Relaxed surfaces of CaSnO3 (R-3)

Miller indices refer to the conventional cell with roughly a = 5.5 Å, c = 15.3 Å. A slab's termination, or an adsorbate's site, needn't be the most stable one. Unless it was free, the lattice is the bulk crystal's, which may come from another functional.

A (0001) slab (6 Ca, 18 O and 6 Sn atoms), relaxed in r2SCAN+rVV10:
30
Lattice="5.4914 0 0 -2.7457 4.7557 0 0 0 29.3536" pbc="T T F"
Ca 0 0 7.802
O 3.414 0.04 8.42
O 1.073 1.779 8.42
O 3.75 2.937 8.42
Sn 0 3.17 9.454
Sn 2.746 1.585 9.659
O -0.976 1.819 10.734
O 1.658 3.001 10.734
O -0.683 4.691 10.734
Ca 0 0 11.708
Ca 0 3.17 12.574
O 3.865 0.162 13.519
O 0.953 1.328 13.519
O 3.419 3.266 13.519
Sn 2.746 1.585 14.481
Sn 0 0 14.872
O 1.792 0.258 15.834
O 4.372 1.424 15.834
O 2.073 3.075 15.834
Ca 0 3.17 16.78
Ca 2.746 1.585 17.645
O 0.683 1.65 18.62
O -1.658 3.34 18.62
O 0.976 4.522 18.62
Sn 0 0 19.694
Sn 0 3.17 19.9
O -0.668 1.545 20.934
O 1.742 3.404 20.934
O -1.073 4.562 20.934
Ca 2.746 1.585 21.551

A (10-17) slab (12 Ca, 36 O and 12 Sn atoms), relaxed in r2SCAN+rVV10:
60
Lattice="5.4914 0 0 -2.7457 12.2016 0 0 0 27.5379" pbc="T T F"
O -1.03 9.573 7.77
Ca -0.009 0.595 8.125
O 1.829 10.802 8.083
O 2.08 0.403 8.739
O 3.153 7.172 8.936
Sn 2.826 9.15 8.868
Sn 0.031 10.697 9.049
O 4.466 2.03 9.437
Ca -0.163 7.148 9.718
O 1.779 3.15 9.928
Ca 2.753 5.168 9.946
O 1.026 9.013 9.851
O -1.595 10.087 10.332
Sn 2.767 1.39 10.479
O -0.604 4.908 10.629
O 0.721 11.664 10.814
Sn 0.027 2.931 10.934
O 1.597 6.405 11.418
O 1.018 1.2 11.607
Ca 2.751 11.372 11.794
O -0.974 7.458 11.898
O 3.865 2.271 12.046
Ca 0.011 9.551 11.951
Sn -0.009 5.683 12.555
O 0.657 3.767 12.775
O 2.078 9.247 12.802
Sn 2.724 7.301 12.889
O 3.678 5.496 13.508
O -1.108 10.738 13.511
Ca 2.742 3.41 13.674
Ca 0.004 1.688 13.864
O 1.108 6.563 14.027
O 1.814 11.805 14.03
Sn 2.768 10 14.649
O 3.414 8.054 14.736
O 2.089 1.332 14.763
Sn 0.009 11.617 14.983
O 4.372 2.828 15.492
Ca -0.011 7.749 15.587
O 0.974 9.843 15.64
Ca 2.74 5.928 15.744
O 1.727 3.898 15.931
O -1.597 10.895 16.12
Sn 2.719 2.167 16.604
O -0.721 5.637 16.723
O 3.35 0.191 16.909
Sn -0.021 3.709 17.059
O 1.595 7.214 17.206
O 0.967 1.948 17.61
Ca 2.739 12.132 17.592
O -1.026 8.288 17.687
Ca 0.163 10.153 17.82
O 3.772 3.069 18.101
Sn -0.031 6.603 18.489
O 2.338 10.128 18.601
Sn 2.666 8.151 18.67
O 0.666 4.696 18.799
Ca 2.755 4.503 19.413
O 3.662 6.498 19.455
O 1.03 7.728 19.768

A (01-12) slab (6 Ca, 18 O and 6 Sn atoms), relaxed in r2SCAN+rVV10:
30
Lattice="5.4914 0 0 0 5.9829 0 0 0 25.7294" pbc="T T F"
O 4.878 3.341 7.553
O 3.824 0.462 7.822
Ca 2.894 4.31 7.826
Sn 5.456 1.58 8.204
O 1.164 5.957 8.602
O 1.706 2.585 8.877
Sn 2.773 0.968 9.569
Ca 0.052 4.257 9.7
O 4.551 1.917 10.014
O 3.389 4.985 10.126
O 2.048 0.89 11.487
O 0.956 4.004 11.808
Ca 0.019 1.797 12.018
Sn 2.748 4.958 12.076
O 3.871 3.41 12.815
O 4.367 0.052 12.915
Ca 2.727 1.666 13.712
Sn 5.489 4.487 13.653
O 1.79 5.441 13.922
O 0.698 2.573 14.243
O 4.849 4.461 15.603
O 3.686 1.545 15.716
Ca 2.694 5.188 16.029
Sn 5.465 2.495 16.161
O 1.04 0.877 16.853
O 1.582 3.489 17.127
Sn 2.781 1.882 17.526
O 4.413 3 17.907
Ca 5.344 5.135 17.904
O 3.359 0.121 18.177

A (0001) slab (8 Ca, 24 O and 8 Sn atoms), relaxed in r2SCAN+rVV10 with the first 12 atoms held:
40
Lattice="5.4914 0 0 -2.7457 4.7557 0 0 0 34.4273" pbc="T T F"
Sn 2.746 1.585 14.487
Sn 0 0 14.867
O 1.787 0.263 15.838
O 4.37 1.416 15.838
O 2.08 3.077 15.838
Ca 0 3.17 16.77
Ca 2.746 1.585 17.657
O 0.666 1.679 18.59
O -1.624 3.339 18.59
O 0.958 4.493 18.59
Sn 0 0 19.56
Sn 0 3.17 19.941
Ca 0 0 7.799
O 3.415 0.04 8.417
O 1.073 1.779 8.417
O 3.75 2.937 8.417
Sn 0 3.17 9.451
Sn 2.746 1.585 9.656
O -0.976 1.819 10.73
O 1.658 3.001 10.73
O -0.682 4.691 10.73
Ca 0 0 11.705
Ca 0 3.17 12.569
O 3.863 0.161 13.518
O 0.954 1.33 13.518
O 3.42 3.265 13.518
O -0.675 1.491 20.909
O 1.792 3.426 20.909
O -1.117 4.594 20.909
Ca 2.746 1.585 21.858
Ca 0 0 22.722
O 3.428 0.065 23.697
O 1.088 1.755 23.697
O 3.722 2.937 23.697
Sn 0 3.17 24.771
Sn 2.746 1.585 24.976
O -1.004 1.818 26.01
O 1.673 2.977 26.01
O -0.669 4.716 26.01
Ca 0 0 26.628

A (22-43) slab (16 Ca, 48 O and 16 Sn atoms), relaxed in r2SCAN+rVV10:
80
Lattice="9.5115 0 0 1.5852 10.5123 0 0 0 25.8547" pbc="T T F"
O 8.039 0.386 7.675
O 2.016 1.64 7.726
O 4.819 1.503 8.205
Ca 10.603 8.689 8.172
Sn 3.143 0.196 8.392
O 6.24 9.393 8.381
Sn 6.292 0.163 8.534
Ca 9.516 1.832 8.684
O 4.721 5.401 8.743
Ca 3.453 3.322 8.807
O 1.289 6.447 8.752
O 3.249 9.258 8.901
O 7.72 6.155 9.206
O 8.745 8.899 9.327
O 8.082 3.598 9.648
Sn 6.33 4.733 9.672
Sn 9.491 5.286 9.661
Ca 3.313 6.823 9.86
O 1.352 3.698 9.983
Ca 6.678 7.952 10.14
O 2.945 0.714 10.335
O 6.573 0.666 10.494
O 5.065 3.387 10.535
O 9.35 0.532 10.592
Sn 3.126 9.901 10.952
O 1.632 8.446 11.15
Sn 9.443 9.62 11.101
O 4.55 8.382 11.431
Ca 4.711 1.364 11.53
O 6.156 5.665 11.512
Ca 7.896 2.223 11.623
O 9.67 5.526 11.643
O 3.099 5.471 11.727
O 8.037 8.38 11.927
Sn 1.615 3.991 12.032
Sn 4.749 4.418 12.397
O 3.264 2.926 12.602
O 9.693 2.761 12.874
O 6.162 2.942 12.93
Ca 7.855 6.258 12.927
Ca 1.656 7.001 12.927
O 3.349 10.316 12.924
O 9.33 10.498 12.981
O 6.247 10.332 13.253
Sn 4.762 8.84 13.458
Sn 7.896 9.267 13.822
O 1.474 4.878 13.928
O 6.412 7.787 14.128
Ca 9.542 0.523 14.232
O 9.353 7.732 14.211
Ca 3.215 1.383 14.325
O 3.356 7.594 14.342
O 4.961 4.876 14.424
O 7.88 4.813 14.705
Sn 9.58 3.638 14.754
Sn 6.386 3.357 14.903
O 8.087 2.214 15.263
O 4.446 9.871 15.319
O 1.354 2.08 15.361
O 4.981 2.032 15.52
Ca 2.833 5.306 15.714
O 8.16 9.561 15.871
Ca 6.199 6.435 15.994
Sn 9.532 7.973 16.194
Sn 3.181 8.525 16.183
O 10.941 9.661 16.206
O 0.766 4.36 16.527
O 1.791 7.104 16.648
O 6.263 4.001 16.953
Ca 6.058 9.937 17.047
O 8.223 6.812 17.103
O 4.791 7.858 17.111
Ca 7.921 0.914 17.171
Sn 1.634 2.583 17.321
Sn 4.783 2.55 17.462
O 3.272 3.866 17.473
O 3.107 1.243 17.649
Ca 8.42 4.569 17.683
O 5.91 1.106 18.128
O 9.398 2.36 18.18

A (10-14) slab (8 Ca, 24 O and 8 Sn atoms), relaxed in r2SCAN+rVV10:
40
Lattice="5.4914 0 0 0 8.121 0 0 0 26.5258" pbc="T T F"
O 1.668 6.246 7.618
O 0.439 3.523 8.235
O 4.582 7.317 8.31
Sn 0.076 5.477 8.589
Ca 0.008 1.25 8.652
Ca 2.587 3.25 8.982
Sn 2.771 6.936 9.134
O 2.131 0.826 9.31
O 3.751 5.082 9.477
O 1.159 5.996 10.237
O 4.367 2.091 10.425
O 3.407 7.34 11.126
O 1.792 3.016 11.168
Sn 2.752 1.126 11.361
Ca 2.744 5.05 11.698
Ca 5.469 6.816 11.96
Sn 5.483 2.61 12.085
O 0.963 0.735 12.284
O 4.823 4.517 12.447
O 3.875 1.61 13.014
O 1.617 5.817 13.512
O 0.669 2.91 14.078
O 4.528 6.692 14.242
Sn 0.009 4.817 14.44
Ca 0.022 0.611 14.566
Ca 2.747 2.377 14.828
Sn 2.739 6.301 15.165
O 2.084 0.086 15.4
O 3.699 4.411 15.358
O 1.124 5.336 16.1
O 4.332 1.431 16.288
O 1.741 2.344 17.049
O 3.361 6.6 17.216
Sn 2.721 0.491 17.392
Ca 2.904 4.176 17.544
Sn 5.416 1.949 17.937
Ca 5.483 6.176 17.874
O 0.91 0.11 18.216
O 5.053 3.904 18.291
O 3.824 1.18 18.908

A (11-20) slab (8 Ca, 24 O and 8 Sn atoms), relaxed in r2SCAN+rVV10:
40
Lattice="5.9829 0 0 0.9425 8.0661 0 0 0 25.4997" pbc="T T F"
O 5.331 1.378 7.71
O 3.045 7.115 7.759
O 4.543 4.706 8.147
Ca 1.448 1.057 8.438
Ca 5.255 7.265 8.513
Sn 4.411 2.779 8.723
Sn 2.7 5.429 8.726
O 2.38 3.368 8.931
O 0.964 6.038 9.668
O 3.625 1.08 9.793
O 3.583 6.162 10.414
O 5.391 3.043 10.465
O 0.789 0.666 10.599
Ca 1.73 2.793 11.225
Ca 5.34 5.144 11.336
Sn 4.9 1.208 11.413
Sn 1.949 6.861 11.414
O 5.977 7.34 12.075
O 1.577 4.926 12.257
O 3.378 1.965 12.563
O 6.068 2.068 12.937
O 2.829 7.173 13.242
O 4.411 4.759 13.424
Sn 4.546 2.825 14.087
Sn 2.456 5.238 14.086
Ca 5.048 6.955 14.164
Ca 1.733 1.24 14.275
O 2.673 3.367 14.901
O 4.054 0.991 15.034
O 0.822 5.937 15.086
O 5.82 2.953 15.707
O 3.441 6.062 15.831
O 1.083 0.665 16.569
Sn 5.035 1.254 16.777
Sn 1.706 6.67 16.773
Ca 5.133 4.834 16.986
Ca 2.014 2.976 17.062
O 5.845 7.393 17.353
O 1.36 4.984 17.741
O 4.114 2.655 17.79

A (11-23) slab (10 Ca, 30 O and 10 Sn atoms), relaxed in r2SCAN+rVV10:
50
Lattice="5.9829 0 0 2.5202 9.1715 0 0 0 26.6715" pbc="T T F"
Ca 7.41 6.415 7.945
O 5.294 6.915 8.036
O 1.116 1.256 8.218
O 4.309 3.358 8.159
Sn 2.602 2.547 8.565
O 3.593 0.68 8.7
Sn 4.565 8.607 8.741
O 1.482 4.319 8.827
O 2.626 7.92 8.891
Ca 5.032 5.004 9.407
Ca 5.365 1.664 9.604
O 2.798 2.703 10.588
O 6.839 6.299 10.746
O 4.422 8.412 10.757
O 3.458 5.718 10.886
Sn 2.488 7.583 10.916
Sn 1.834 4.441 10.973
O 5.916 3.538 11.123
O 5.036 0.154 11.401
Ca 2.844 0.92 11.934
Ca 5.18 6.793 12.304
O 1.753 4.251 13.013
O 2.928 7.586 12.96
O 1.016 1.491 13.237
Sn 5.864 3.286 13.173
O 4.332 1.972 13.435
Sn 5.466 0.176 13.499
O 4.94 5.048 13.712
O 6.115 8.383 13.659
Ca 2.687 5.841 14.368
Ca 2.503 2.542 14.738
O 6.295 3.309 15.27
O 7.935 9.096 15.548
Sn 6.034 8.193 15.698
Sn 5.38 5.051 15.755
O 4.41 6.916 15.786
O 3.446 4.222 15.914
O 7.012 6.335 15.925
O 2.55 0.76 16.084
Ca 5.966 1.799 17.067
Ca 2.835 7.63 17.265
O 5.242 4.714 17.78
O 6.386 8.315 17.845
Sn 3.303 4.027 17.93
O 1.755 2.783 17.971
Sn 2.746 0.916 18.107
O 1.038 0.105 18.513
O 4.232 2.207 18.454
O 2.574 5.719 18.636
Ca 6.441 6.219 18.727

A (12-32) slab (12 Ca, 36 O and 12 Sn atoms), relaxed in r2SCAN+rVV10:
60
Lattice="8.121 0 0 3.019 9.327 0 0 0 26.1348" pbc="T T F"
O 5.068 0.437 7.772
O 2.345 3.31 8.397
Ca 6.238 8.767 8.387
O 7.301 2.015 8.537
Sn 6.827 0.012 8.595
O 3.852 9.253 8.728
Ca 4.655 2.442 8.908
O 9.68 7.345 8.982
Sn 1.12 1.969 9.115
O 4.645 5.904 9.167
Ca 2.472 5.237 9.574
O 2.984 1.15 9.923
O 6.702 7.517 10.123
Sn 6.235 5.483 10.248
O 6.107 0.134 10.487
O 8.234 5.398 10.605
O 5.733 3.548 10.664
Ca 4.244 7.826 10.728
Sn 8.639 7.509 10.818
O 0.741 2.196 11.075
O 2.928 3.809 11.602
O 2.36 6.942 11.652
Ca 6.772 1.716 11.843
Sn 2.635 1.7 11.873
O 5.259 5.905 11.989
Sn 4.741 3.983 12.517
Ca 8.846 4.156 12.475
O 5.064 9.139 12.452
O 4.511 1.875 12.656
O 8.159 7.704 12.813
O 6.695 3.655 13.322
O 7.324 0.157 13.479
Sn 10.112 7.375 13.618
O 1.669 2.22 13.683
Ca 6.008 7.202 13.66
O 9.594 5.453 14.146
Sn 1.079 0.331 14.262
Ca 5.062 0.315 14.291
O 4.372 4.416 14.483
O 3.804 7.55 14.533
O 5.992 9.162 15.06
Sn 6.214 3.849 15.317
Ca 2.488 3.532 15.406
O 6.62 5.96 15.53
O 9.12 7.81 15.471
O 5.727 1.897 15.647
Sn 8.618 5.876 15.887
O 8.151 3.842 16.012
O 0.73 0.881 16.212
Ca 4.261 6.121 16.561
Sn 2.594 0.063 17.02
O 2.087 5.454 16.968
O 5.173 4.013 17.153
Ca 10.198 8.916 17.227
O 2.88 2.105 17.407
Sn 5.008 2.019 17.54
O 4.533 0.017 17.598
Ca 8.616 2.591 17.748
O 4.388 8.048 17.737
O 6.766 1.594 18.362
